Relaxed point defects in PdCu2Be3 (P-3m1)

Each is one defect in a periodic cell, named by the atoms that it adds and removes. Nearby atoms may have rearranged, and its site needn't be the most stable one. Unless it was free, the lattice is the bulk crystal's, which may come from another functional.

One interstitial H atom (Be24Cu16HPd8), relaxed in r2SCAN with the lattice free:
49
Lattice="3.8547 -6.6781 -0.0002 -0.0037 -0.0019 9.5446 -11.5692 6.6748 -9.5414" pbc="T T T"
Pd -9.634 3.329 -9.52
Cu -7.725 2.202 -7.962
Cu -9.627 5.553 -7.925
Be -5.765 -1.118 -5.599
Be -7.794 2.163 -5.489
Pd -11.554 6.661 -4.763
Pd -1.91 -3.341 -4.745
Be -5.78 1.103 -3.934
Be -7.718 4.447 -3.92
Cu -1.921 -1.109 -3.161
Cu -3.842 2.215 -3.155
Cu -5.779 -1.115 -3.149
Cu -7.703 2.221 -3.132
Be -1.913 -3.332 -2.38
Be -3.851 -0.013 -2.388
Be -9.64 3.343 -2.369
Be -11.562 6.658 -2.375
Cu -3.852 -2.233 -1.612
Cu -5.78 1.11 -1.613
Be 0.013 -4.445 -0.845
Be -1.92 -1.122 -0.836
Be -7.717 2.221 -0.831
Be -9.631 5.55 -0.829
Pd -7.705 -0.011 0.004
Pd -3.848 0.01 -0.021
Pd -5.779 3.327 0.002
Be -3.849 -2.197 0.792
Be -5.767 1.09 0.83
Be -1.925 1.096 0.833
Be 0.001 -2.23 0.859
Cu -1.926 -1.109 1.601
Cu -3.851 2.201 1.601
Be -1.792 -3.285 2.341
Be 1.885 -3.341 2.4
Be -3.849 -0.012 2.381
Be -0.001 -0.022 2.393
H -7.01 2.916 2.94
Cu -3.868 -2.205 3.163
Cu 0.016 -2.215 3.195
Cu -5.766 1.083 3.165
Cu -1.93 1.107 3.153
Be 0.002 -4.453 3.918
Be -1.915 -1.109 3.926
Pd 1.917 -3.338 4.787
Pd -3.836 -0.001 4.782
Be 1.947 -5.566 5.602
Be 0 -2.226 5.646
Cu 1.934 -5.568 7.925
Cu 0.002 -2.232 7.951
